Relaxed crystal structures

Dy2Au2Sn (P42/mnm), relaxed in r2SCAN:
{"group": "P4_2/mnm", "cell": {"a": 7.846, "c": 7.503}, "sites": [["Dy", "4f", 0.1608, 0.1608, 0], ["Dy", "4g", 0.3196, 0.6804, 0], ["Au", "8j", 0.3725, 0.3725, 0.2289], ["Sn", "4d", 0, 0.5, 0.25]]}

Dy2Co2Sn (Immm), relaxed in r2SCAN:
{"group": "Immm", "cell": {"a": 4.237, "b": 5.561, "c": 8.425}, "sites": [["Dy", "4j", 0.5, 0, 0.2964], ["Co", "4h", 0, 0.1997, 0.5], ["Sn", "2a", 0, 0, 0]]}

Dy2Ru2Sn (Immm), relaxed in r2SCAN:
{"group": "Immm", "cell": {"a": 4.362, "b": 5.755, "c": 8.456}, "sites": [["Dy", "4j", 0.5, 0, 0.2913], ["Ru", "4h", 0, 0.2081, 0.5], ["Sn", "2a", 0, 0, 0]]}

Dy2Ru2Sn (C2/c), relaxed in r2SCAN:
{"group": "C2/c", "cell": {"a": 10.023, "b": 5.49, "c": 8.063, "beta": 105.99}, "sites": [["Dy", "8f", 0.145, 0.1579, 0.1461], ["Ru", "8f", 0.1448, 0.343, 0.5108], ["Sn", "4e", 0, 0.6407, 0.25]]}

La2Ru2Sn (C2/c), relaxed in r2SCAN:
{"group": "C2/c", "cell": {"a": 10.218, "b": 5.836, "c": 8.272, "beta": 105.61}, "sites": [["La", "8f", 0.1433, 0.1528, 0.1452], ["Ru", "8f", 0.146, 0.3439, 0.5103], ["Sn", "4e", 0, 0.6259, 0.25]]}

Lu2Ru2Sn (C2/c), relaxed in r2SCAN:
{"group": "C2/c", "cell": {"a": 9.959, "b": 5.386, "c": 7.981, "beta": 106.5}, "sites": [["Lu", "8f", 0.1458, 0.1586, 0.1469], ["Ru", "8f", 0.1438, 0.3418, 0.5116], ["Sn", "4e", 0, 0.6458, 0.25]]}

Ca2Ir2Sn (C2/c), relaxed in PBEsol:
{"group": "C2/c", "cell": {"a": 10.019, "b": 5.701, "c": 7.903, "beta": 103.82}, "sites": [["Ca", "8f", 0.1461, 0.1432, 0.1449], ["Ir", "8f", 0.1425, 0.3457, 0.5101], ["Sn", "4e", 0, 0.6124, 0.25]]}

Dy2Os2Sn (C2/c), relaxed in PBEsol:
{"group": "C2/c", "cell": {"a": 9.977, "b": 5.493, "c": 8.039, "beta": 105.46}, "sites": [["Dy", "8f", 0.1473, 0.1537, 0.1481], ["Os", "8f", 0.1452, 0.3445, 0.5098], ["Sn", "4e", 0, 0.6405, 0.25]]}

Sm2Ru2Sn (C2/c), relaxed in r2SCAN:
{"group": "C2/c", "cell": {"a": 10.094, "b": 5.632, "c": 8.136, "beta": 105.31}, "sites": [["Sm", "8f", 0.1445, 0.1563, 0.1458], ["Ru", "8f", 0.146, 0.3443, 0.5089], ["Sn", "4e", 0, 0.6355, 0.25]]}

Er2Ru2Sn (C2/c), relaxed in r2SCAN:
{"group": "C2/c", "cell": {"a": 9.996, "b": 5.436, "c": 8.027, "beta": 106.29}, "sites": [["Er", "8f", 0.1453, 0.1585, 0.1463], ["Ru", "8f", 0.1442, 0.3421, 0.5115], ["Sn", "4e", 0, 0.6427, 0.25]]}

Hf2Ni2Sn (P42/mnm), relaxed in PBEsol:
{"group": "P4_2/mnm", "cell": {"a": 6.986, "c": 6.691}, "sites": [["Hf", "4f", 0.1521, 0.1521, 0], ["Hf", "4g", 0.3182, 0.6818, 0], ["Ni", "8j", 0.3736, 0.3736, 0.2142], ["Sn", "4d", 0, 0.5, 0.25]]}

Tm2Ru2Sn (C2/c), relaxed in r2SCAN:
{"group": "C2/c", "cell": {"a": 9.988, "b": 5.408, "c": 8.01, "beta": 106.5}, "sites": [["Tm", "8f", 0.1454, 0.159, 0.1465], ["Ru", "8f", 0.1441, 0.3416, 0.5121], ["Sn", "4e", 0, 0.6441, 0.25]]}

Tm2Ru2Sn (P4/mbm), relaxed in r2SCAN:
{"group": "P4/mbm", "cell": {"a": 6.884, "c": 4.302}, "sites": [["Tm", "4g", 0.1785, 0.6785, 0], ["Ru", "4h", 0.3749, 0.8749, 0.5], ["Sn", "2b", 0, 0, 0.5]]}

Tm2Ru2Sn (Fdd2), relaxed in r2SCAN:
{"group": "Fdd2", "cell": {"a": 9.996, "b": 13.83, "c": 5.914}, "sites": [["Tm", "16b", 0.8263, 0.0427, 0.545], ["Ru", "16b", 0.0647, 0.1176, 0.3381], ["Sn", "8a", 0, 0, 0.0029]]}
